Relaxed structures from a DFT study of Ge on Ga's site at the threading screw (c-type) dislocation in GaN (P63mc)

They can include metastable forms and reference structures, such as a clean host or a free molecule. Learned potentials proposed many of the starting structures, and made any amorphous part.

The defect in the dipole's cell (Ga335GeN336, charge +1), relaxed in r2SCAN:
672
Lattice="17.5781 -19.2567 2.5678 20.6375 19.2567 -2.5087 0 0 10.3674" pbc="T T T"
N 15.38 13.302 -1.392
N 16.966 10.535 -1.34
N 23.313 10.563 -1.306
N 24.895 13.33 -1.294
N 20.139 10.553 -1.245
N 18.545 13.315 -1.19
N 21.721 13.325 -1.163
N 23.291 16.095 -0.992
Ga 13.752 8.699 -0.918
Ga 26.519 8.728 -0.891
N 20.114 16.086 -0.948
Ga 15.348 11.454 -0.801
Ga 15.345 5.95 -0.66
Ga 24.92 5.987 -0.679
Ga 16.942 8.703 -0.685
Ga 23.328 8.728 -0.67
Ga 24.924 11.477 -0.735
Ga 20.135 8.718 -0.6
Ga 18.536 11.461 -0.62
Ga 21.73 11.471 -0.6
Ga 16.934 14.211 -0.573
Ga 18.541 5.964 -0.51
Ga 21.731 5.979 -0.514
Ga 20.126 14.214 -0.462
Ga 23.32 14.222 -0.512
N 4.247 3.243 -0.25
Ga 16.953 3.213 -0.328
Ga 20.143 3.226 -0.278
Ga 23.323 3.244 -0.344
Ga 18.515 16.957 -0.241
Ga 21.702 16.965 -0.226
Ga 12.197 0.461 0.018
Ga 15.384 0.468 -0.009
Ga 18.568 0.472 0.005
Ga 21.738 0.485 0.016
Ga 24.879 0.516 -0.006
N 32.809 3.209 0.001
N 7.494 3.23 0.058
N 9.262 0.387 0.233
Ga 2.632 2.286 0.232
Ga 23.386 -2.26 0.386
Ga 5.828 2.285 0.352
Ga 34.456 2.257 0.383
N 28.251 -3.168 0.489
Ga 13.824 -2.281 0.481
N 9.052 5.95 0.503
N 31.229 5.962 0.473
Ga 26.566 -2.235 0.621
Ga 31.252 2.234 0.642
N 29.58 3.204 0.64
N 10.62 8.705 0.696
N 29.656 8.729 0.734
Ga 24.986 -5.012 0.789
N 8.947 -3.145 0.774
N 10.739 3.213 0.806
Ga 32.866 5.01 0.849
N 7.43 -5.925 0.917
Ga 12.239 -5.02 0.909
Ga 10.632 -2.242 0.936
Ga 9.051 2.384 0.871
Ga 7.396 5.029 0.873
N 28.065 5.962 0.927
N 12.222 5.944 0.971
N 13.793 8.698 1.038
Ga 10.646 -7.77 1.141
Ga 26.573 -7.78 1.084
N 31.38 -3.164 1.147
N 26.486 8.73 1.065
Ga 28.155 -4.997 1.19
Ga 8.99 7.778 1.151
N 15.392 11.442 1.152
N 24.899 11.497 1.22
N 5.812 -3.162 1.313
N 26.493 3.173 1.338
Ga 29.71 5.014 1.309
N 15.372 5.92 1.297
N 24.902 5.955 1.276
N 16.964 8.688 1.269
N 23.313 8.721 1.284
N 18.553 11.466 1.333
Ga 29.742 -7.788 1.446
Ga 9.059 -4.983 1.361
N 13.801 3.135 1.437
Ga 10.585 5.022 1.39
N 18.552 5.933 1.445
N 21.729 5.948 1.441
N 20.138 8.707 1.354
N 21.725 11.481 1.354
N 16.977 14.228 1.38
N 23.308 14.254 1.443
Ga 7.475 -7.771 1.495
N 34.518 -3.167 1.518
Ga 29.737 -2.201 1.538
Ga 12.166 7.786 1.536
Ga 28.112 7.799 1.542
N 20.138 14.239 1.492
N 16.972 3.164 1.629
N 23.331 3.182 1.613
Ga 13.759 10.537 1.646
Ga 31.329 -5.033 1.684
N 7.161 -0.368 1.662
N 28.246 0.358 1.722
N 20.153 3.178 1.678
Ga 26.521 10.565 1.713
N 18.547 16.997 1.712
N 21.712 17.005 1.728
Ga 5.874 -5.03 1.782
N 4.162 -0.388 1.804
Ga 28.125 2.294 1.84
Ga 26.527 5.055 1.813
Ga 15.348 7.782 1.838
Ga 24.929 7.81 1.845
Ga 15.371 13.257 1.84
Ga 7.393 -2.251 1.887
N 1.021 -0.406 1.853
N 32.874 -0.371 1.869
N 36.065 -0.408 1.921
N 15.414 0.392 1.947
Ga 13.753 5.027 1.867
Ga 16.952 10.527 1.89
Ga 23.332 10.56 1.923
Ga 24.927 13.318 1.934
N 12.252 0.287 1.974
N 18.589 0.416 1.961
N 21.774 0.424 1.973
N 24.976 0.413 1.958
Ga 18.545 7.791 1.995
Ga 21.737 7.805 1.998
Ga 20.14 10.548 1.985
Ga 18.543 13.288 2.039
N 29.536 -0.281 2.053
Ga 12.231 2.218 2.053
Ga 16.95 5.042 2.096
Ga 23.336 5.06 2.082
Ga 21.733 13.303 2.066
Ga 4.246 -2.279 2.186
Ga 32.902 -2.292 2.152
N 2.618 2.354 2.188
Ga 20.145 5.052 2.161
Ga 23.32 16.058 2.235
N 15.397 -16.028 2.305
N 18.609 -16.021 2.252
N 17.017 -2.339 2.279
N 20.209 -2.327 2.264
N 23.412 -2.324 2.345
Ga 8.804 0.343 2.308
Ga 15.381 2.288 2.316
Ga 24.938 2.315 2.283
N 34.445 2.345 2.343
N 5.803 2.384 2.302
Ga 20.127 16.042 2.279
N 13.838 -2.364 2.433
Ga 18.564 2.301 2.396
Ga 21.751 2.31 2.396
N 17.001 -13.288 2.507
N 20.21 -13.281 2.515
N 18.614 -5.071 2.491
N 21.81 -5.064 2.539
N 18.608 -10.543 2.601
N 17.016 -7.815 2.624
N 20.207 -7.808 2.611
N 15.421 -5.083 2.587
N 26.647 -2.338 2.6
Ga 2.599 0.461 2.588
Ga 5.715 0.475 2.583
N 31.231 2.423 2.633
N 13.789 -13.294 2.655
N 23.424 -13.288 2.694
N 15.403 -10.554 2.693
N 21.814 -10.545 2.694
N 25.01 -5.049 2.744
Ga 17.006 -0.45 2.7
Ga 20.184 -0.442 2.704
Ga 23.372 -0.43 2.732
Ga 34.479 0.441 2.689
Ga 31.362 0.544 2.69
Ga 37.653 0.451 2.666
Ga 17.014 -16.977 2.802
N 13.816 -7.818 2.8
N 23.411 -7.8 2.763
Ga 13.846 -0.459 2.751
Ga 26.58 -0.425 2.756
N 8.964 2.271 2.826
N 7.421 5.062 2.827
N 32.848 5.078 2.805
N 12.2 -10.54 2.911
N 25.016 -10.549 2.92
N 12.233 -5.092 2.861
N 10.679 -2.422 2.896
N 26.602 -7.797 3.04
Ga 18.617 -3.194 2.981
Ga 21.805 -3.185 3.018
Ga 4.201 3.212 2.976
Ga 15.413 -14.233 3.127
Ga 18.606 -14.227 3.062
Ga 21.795 -14.223 3.15
N 10.611 -7.773 3.098
N 28.203 -5.061 3.149
Ga 15.444 -3.207 3.068
Ga 10.716 -0.535 3.105
N 9.031 7.769 3.109
Ga 17.013 -11.476 3.24
Ga 20.204 -11.469 3.243
Ga 17.028 -5.957 3.205
Ga 20.21 -5.946 3.184
Ga 25.005 -3.163 3.193
Ga 32.872 3.195 3.223
Ga 15.427 -8.723 3.344
Ga 18.614 -8.712 3.252
Ga 21.801 -8.707 3.327
Ga 23.396 -5.938 3.316
N 9.01 -4.992 3.322
Ga 7.378 3.179 3.27
N 29.633 5.032 3.27
Ga 13.82 -11.478 3.39
Ga 23.391 -11.471 3.407
N 29.786 -7.798 3.403
Ga 13.85 -5.973 3.385
Ga 12.3 -3.24 3.363
N 10.627 4.971 3.352
Ga 24.98 -8.711 3.543
N 7.434 -7.755 3.453
N 29.934 -2.482 3.481
N 12.205 7.753 3.494
N 28.068 7.795 3.499
Ga 12.234 -8.708 3.572
Ga 26.562 -5.949 3.61
N 31.418 -5.086 3.633
N 13.791 10.53 3.602
Ga 10.646 -11.473 3.68
Ga 10.652 -5.934 3.726
N 5.844 -4.979 3.74
Ga 28.197 -3.232 3.713
Ga 8.982 5.925 3.727
Ga 31.287 5.942 3.698
N 26.488 10.564 3.668
N 7.427 -2.17 3.846
N 27.955 2.252 3.794
N 13.796 4.985 3.825
N 26.461 5.042 3.768
N 15.377 7.763 3.793
N 24.895 7.803 3.799
N 16.966 10.535 3.844
N 15.38 13.302 3.792
Ga 9.06 -8.697 3.899
Ga 28.154 -8.713 3.871
Ga 29.626 3.21 3.878
N 18.553 7.779 3.948
Ga 10.576 8.7 3.924
N 20.139 10.553 3.939
N 23.313 10.563 3.878
N 24.895 13.329 3.889
Ga 29.753 -5.968 4.035
Ga 9.076 -3.165 3.979
N 12.243 2.175 3.998
Ga 10.567 3.137 3.999
N 23.304 5.039 4.035
N 21.725 7.795 3.951
Ga 29.699 8.718 3.96
N 18.546 13.315 3.993
N 21.721 13.325 4.021
Ga 7.475 -5.931 4.144
N 32.987 -2.263 4.1
N 4.253 -2.23 4.142
Ga 29.727 -0.703 4.128
N 16.967 5.011 4.05
N 20.139 5.026 4.114
N 24.871 2.282 4.234
Ga 12.156 5.932 4.198
Ga 28.104 5.971 4.156
N 20.114 16.086 4.235
N 23.291 16.095 4.191
N 15.383 2.245 4.27
N 21.726 2.274 4.349
Ga 13.752 8.699 4.266
Ga 26.519 8.728 4.293
Ga 31.394 -3.305 4.399
N 18.559 2.263 4.35
Ga 15.348 11.454 4.383
Ga 24.924 11.476 4.449
Ga 5.893 -3.175 4.538
N 2.642 0.505 4.541
N 5.846 0.539 4.516
Ga 15.345 5.95 4.524
Ga 24.92 5.987 4.504
Ga 16.942 8.703 4.499
Ga 23.328 8.728 4.514
N 31.307 0.412 4.645
N 34.494 0.485 4.642
N 37.671 0.495 4.621
Ga 26.503 3.254 4.565
Ga 20.135 8.718 4.584
Ga 18.536 11.461 4.563
Ga 21.73 11.471 4.584
Ga 16.934 14.21 4.61
Ga 34.523 -3.228 4.744
N 13.777 -0.511 4.708
N 16.978 -0.492 4.654
N 20.158 -0.484 4.658
N 23.313 -0.48 4.685
N 26.4 -0.479 4.716
Ga 13.744 3.199 4.659
Ga 18.541 5.964 4.673
Ga 21.731 5.979 4.67
Ga 20.126 14.214 4.722
Ga 23.32 14.222 4.672
N 17.005 -16.915 4.759
Ga 23.323 3.245 4.84
N 18.601 -3.227 4.936
Ga 7.504 -0.402 4.9
Ga 28.009 0.51 4.926
N 4.244 3.247 4.934
Ga 16.953 3.214 4.856
Ga 20.143 3.226 4.906
Ga 18.515 16.957 4.943
N 18.604 -14.172 5.017
N 15.396 -3.234 5.025
N 21.805 -3.224 4.975
Ga 4.256 -0.449 5.038
Ga 21.702 16.965 4.958
N 15.407 -14.178 5.083
N 21.799 -14.162 5.104
N 20.212 -5.967 5.145
Ga 1.055 -0.462 5.081
Ga 32.892 -0.504 5.081
Ga 36.084 -0.475 5.147
N 10.464 -0.405 5.086
N 17.011 -11.438 5.2
N 20.204 -11.432 5.202
N 18.611 -8.702 5.209
N 17.009 -5.971 5.165
N 25.019 -3.215 5.154
Ga 12.197 0.462 5.202
Ga 15.384 0.468 5.175
Ga 18.568 0.473 5.189
Ga 21.738 0.485 5.199
Ga 24.879 0.517 5.178
N 7.493 3.231 5.242
N 32.81 3.21 5.185
N 13.806 -11.443 5.345
N 15.413 -8.702 5.306
N 21.808 -8.699 5.289
N 13.798 -5.963 5.342
N 23.421 -5.961 5.272
N 12.168 -3.206 5.327
N 23.41 -11.446 5.361
N 9.262 0.388 5.416
Ga 2.631 2.286 5.416
Ga 15.415 -16.063 5.531
Ga 18.6 -16.054 5.479
N 12.203 -8.702 5.529
N 25.014 -8.715 5.5
Ga 17.007 -2.279 5.508
Ga 20.197 -2.273 5.491
Ga 5.826 2.287 5.536
N 10.608 -11.464 5.637
N 26.621 -5.954 5.569
Ga 23.386 -2.26 5.57
Ga 34.458 2.259 5.566
Ga 17.012 -13.308 5.732
Ga 20.193 -13.3 5.74
N 10.592 -5.935 5.685
Ga 18.612 -5.026 5.714
N 28.251 -3.168 5.672
Ga 13.824 -2.281 5.664
N 9.051 5.951 5.686
N 31.23 5.962 5.657
Ga 18.607 -10.541 5.819
N 28.198 -8.726 5.828
Ga 17.021 -7.789 5.842
Ga 20.202 -7.785 5.829
Ga 15.422 -5.034 5.813
Ga 21.804 -5.024 5.764
Ga 26.566 -2.234 5.805
Ga 31.253 2.234 5.826
N 29.581 3.204 5.824
Ga 13.829 -13.306 5.88
Ga 23.379 -13.303 5.919
Ga 15.418 -10.55 5.914
Ga 21.799 -10.543 5.914
N 9.021 -8.7 5.856
N 10.619 8.705 5.88
N 29.657 8.729 5.917
Ga 13.828 -7.787 6.025
Ga 23.396 -7.779 5.986
N 29.792 -5.952 5.992
Ga 24.985 -5.011 5.971
N 8.947 -3.145 5.958
N 10.739 3.213 5.99
Ga 32.867 5.01 6.033
Ga 24.984 -10.552 6.147
Ga 12.234 -10.547 6.137
N 7.43 -5.925 6.101
Ga 12.239 -5.02 6.091
Ga 10.632 -2.241 6.12
Ga 9.05 2.384 6.054
Ga 7.396 5.029 6.057
N 28.065 5.962 6.111
N 12.221 5.944 6.155
N 13.793 8.698 6.222
N 26.486 8.73 6.249
Ga 10.647 -7.77 6.324
Ga 26.572 -7.779 6.266
N 31.38 -3.164 6.331
Ga 8.99 7.778 6.335
N 15.391 11.442 6.336
Ga 28.155 -4.997 6.373
N 24.9 11.497 6.404
Ga 9.059 -4.983 6.545
N 5.812 -3.163 6.497
N 26.493 3.172 6.522
Ga 29.711 5.014 6.493
N 15.372 5.919 6.481
N 24.902 5.955 6.459
N 16.964 8.688 6.453
N 20.138 8.707 6.537
N 23.314 8.721 6.468
N 18.553 11.466 6.517
N 21.725 11.481 6.538
Ga 29.742 -7.788 6.63
N 13.8 3.135 6.621
Ga 10.585 5.022 6.574
N 18.551 5.932 6.628
N 21.729 5.947 6.625
N 16.976 14.228 6.564
N 23.309 14.254 6.627
Ga 7.475 -7.771 6.679
N 34.518 -3.167 6.702
Ga 29.737 -2.202 6.721
Ga 12.166 7.786 6.72
Ga 28.112 7.799 6.725
N 20.138 14.239 6.676
N 7.161 -0.369 6.845
N 16.972 3.163 6.813
N 23.331 3.182 6.797
Ga 13.758 10.536 6.83
Ga 31.329 -5.033 6.868
N 28.246 0.358 6.906
N 20.153 3.177 6.862
Ga 26.521 10.565 6.896
N 18.547 16.996 6.896
N 21.712 17.004 6.912
Ga 5.874 -5.03 6.966
N 1.021 -0.407 7.036
N 4.162 -0.388 6.988
Ga 28.125 2.294 7.024
Ga 26.527 5.054 6.996
Ga 15.348 7.782 7.022
Ga 24.929 7.81 7.028
Ga 15.371 13.256 7.023
Ga 7.393 -2.251 7.071
N 32.874 -0.372 7.053
N 36.065 -0.409 7.105
N 15.414 0.391 7.131
N 18.589 0.415 7.145
N 24.975 0.411 7.142
Ga 13.753 5.026 7.051
Ga 16.951 10.527 7.074
Ga 23.333 10.56 7.107
Ga 24.927 13.318 7.117
N 29.536 -0.282 7.236
N 12.252 0.285 7.158
N 21.774 0.423 7.157
Ga 12.231 2.216 7.237
Ga 18.545 7.791 7.179
Ga 21.737 7.805 7.182
Ga 20.14 10.547 7.169
Ga 18.542 13.288 7.222
Ga 21.733 13.303 7.25
Ga 32.902 -2.292 7.336
Ga 16.95 5.041 7.279
Ga 20.145 5.051 7.345
Ga 23.336 5.06 7.266
N 18.609 -16.018 7.436
Ga 4.246 -2.279 7.37
N 20.209 -2.33 7.448
N 2.618 2.354 7.372
Ga 23.32 16.058 7.418
N 15.399 -16.025 7.489
N 17.017 -2.341 7.463
N 23.41 -2.328 7.529
Ga 8.805 0.343 7.491
Ga 15.381 2.287 7.5
Ga 24.938 2.314 7.466
N 34.444 2.344 7.526
N 5.803 2.383 7.485
Ga 20.127 16.042 7.463
N 13.84 -2.369 7.617
Ga 18.564 2.3 7.58
Ga 21.751 2.309 7.579
N 17.008 -13.276 7.689
N 20.203 -13.27 7.697
N 18.614 -5.073 7.67
N 21.804 -5.078 7.721
N 13.791 -13.293 7.838
N 18.609 -10.486 7.815
N 17.066 -7.844 7.837
N 20.157 -7.838 7.826
N 15.427 -5.096 7.769
N 26.646 -2.34 7.783
Ga 2.599 0.461 7.772
Ga 5.715 0.474 7.767
N 31.231 2.422 7.817
N 23.422 -13.287 7.877
N 15.403 -10.554 7.87
N 21.815 -10.545 7.871
N 23.398 -7.799 7.943
N 25.007 -5.051 7.928
Ga 13.847 -0.462 7.935
Ga 17.005 -0.452 7.884
Ga 20.184 -0.443 7.888
Ga 23.371 -0.432 7.916
Ga 26.579 -0.426 7.94
Ga 34.479 0.44 7.872
Ga 31.362 0.543 7.873
Ga 37.653 0.451 7.85
Ga 17.014 -16.977 7.986
N 13.827 -7.817 7.98
N 12.236 -5.094 8.044
N 8.964 2.27 8.01
N 7.422 5.061 8.01
N 32.848 5.077 7.988
N 12.201 -10.539 8.094
N 25.015 -10.548 8.103
N 10.68 -2.424 8.08
Ga 18.606 -14.227 8.249
N 26.598 -7.797 8.223
Ga 18.617 -3.192 8.164
Ga 21.804 -3.189 8.201
Ga 4.202 3.21 8.16
Ga 15.415 -14.231 8.31
Ga 21.793 -14.221 8.333
N 10.614 -7.773 8.281
N 28.202 -5.061 8.332
Ga 15.445 -3.212 8.251
Ga 10.716 -0.536 8.289
N 9.032 7.768 8.293
Ga 16.995 -11.48 8.434
Ga 20.223 -11.473 8.438
Ge 18.613 -8.714 8.444
Ga 17.034 -5.941 8.399
Ga 20.203 -5.932 8.378
Ga 25.005 -3.164 8.377
Ga 32.872 3.194 8.407
Ga 15.413 -8.739 8.54
Ga 21.814 -8.723 8.523
Ga 23.395 -5.939 8.502
N 9.011 -4.992 8.506
Ga 12.301 -3.241 8.548
Ga 7.378 3.178 8.454
N 10.627 4.971 8.536
N 29.632 5.032 8.454
Ga 13.817 -11.48 8.574
Ga 23.394 -11.473 8.591
N 7.435 -7.755 8.637
N 29.785 -7.798 8.587
Ga 13.85 -5.974 8.572
Ga 24.978 -8.711 8.726
N 29.933 -2.482 8.664
N 12.205 7.753 8.678
N 28.068 7.795 8.682
Ga 12.236 -8.709 8.755
Ga 26.561 -5.949 8.794
N 31.417 -5.087 8.817
N 13.791 10.529 8.786
Ga 10.646 -11.472 8.863
Ga 10.652 -5.934 8.91
N 5.845 -4.98 8.924
Ga 28.196 -3.232 8.897
Ga 8.982 5.925 8.911
Ga 31.287 5.942 8.882
N 26.488 10.564 8.852
N 7.428 -2.17 9.03
N 27.954 2.252 8.978
N 13.796 4.984 9.008
N 26.461 5.041 8.951
N 15.377 7.763 8.977
N 24.895 7.803 8.983
Ga 9.062 -8.697 9.083
Ga 28.153 -8.713 9.054
Ga 29.626 3.21 9.061
N 18.553 7.779 9.132
N 21.725 7.795 9.135
Ga 10.577 8.7 9.107
Ga 29.699 8.718 9.144
Ga 29.752 -5.968 9.219
Ga 9.077 -3.165 9.162
N 12.243 2.174 9.182
Ga 10.567 3.137 9.183
N 16.967 5.01 9.234
N 23.304 5.038 9.219
Ga 7.476 -5.931 9.328
N 32.987 -2.264 9.284
N 4.253 -2.231 9.325
Ga 29.727 -0.703 9.311
N 20.139 5.026 9.298
Ga 28.104 5.971 9.34
N 24.871 2.281 9.417
Ga 12.156 5.932 9.382
N 15.384 2.244 9.454
N 18.559 2.263 9.534
N 21.726 2.274 9.533
Ga 31.393 -3.305 9.582
Ga 5.894 -3.175 9.722
N 2.643 0.504 9.725
N 5.847 0.537 9.699
Ga 26.503 3.254 9.749
N 16.978 -0.494 9.838
N 20.158 -0.485 9.841
N 31.307 0.411 9.829
N 34.493 0.484 9.826
N 37.671 0.493 9.804
Ga 13.744 3.199 9.843
N 17.005 -16.915 9.942
Ga 34.523 -3.228 9.928
N 13.778 -0.512 9.891
N 23.313 -0.481 9.868
N 26.4 -0.479 9.9
N 18.602 -3.229 10.119
Ga 7.505 -0.403 10.084
Ga 28.009 0.51 10.109
N 18.604 -14.173 10.201
N 15.396 -3.237 10.207
N 21.806 -3.225 10.157
Ga 4.256 -0.449 10.222
N 15.406 -14.179 10.265
N 21.8 -14.164 10.285
N 18.612 -8.707 10.333
N 17.01 -5.97 10.344
N 20.211 -5.965 10.325
N 25.019 -3.216 10.338
Ga 1.055 -0.462 10.265
Ga 32.891 -0.504 10.265
Ga 36.084 -0.476 10.33
N 10.465 -0.406 10.269
N 17.006 -11.442 10.379
N 20.21 -11.437 10.382
N 13.806 -11.445 10.529
N 23.411 -11.447 10.545
N 15.408 -8.71 10.485
N 21.815 -8.706 10.468
N 13.799 -5.966 10.527
N 23.42 -5.963 10.458
N 12.169 -3.207 10.511
Ga 15.414 -16.065 10.715
Ga 18.6 -16.056 10.664
N 12.202 -8.704 10.711
N 25.015 -8.716 10.682
Ga 17.007 -2.28 10.692
Ga 20.198 -2.274 10.676
N 10.608 -11.465 10.82
N 26.621 -5.955 10.753
Ga 17.009 -13.314 10.921
Ga 20.195 -13.305 10.93
N 10.592 -5.936 10.869
Ga 18.612 -5.025 10.908
Ga 18.608 -10.57 11.024
N 9.021 -8.7 11.039
N 28.198 -8.726 11.012
Ga 17 -7.781 11.047
Ga 20.225 -7.775 11.034
Ga 15.421 -5.033 11.003
Ga 21.806 -5.022 10.953
Ga 13.828 -13.308 11.066
Ga 23.38 -13.305 11.104
Ga 15.416 -10.554 11.108
Ga 21.801 -10.547 11.109
Ga 13.824 -7.79 11.215
Ga 23.4 -7.781 11.177
N 29.793 -5.952 11.175
Ga 24.985 -10.553 11.332
Ga 12.233 -10.548 11.322
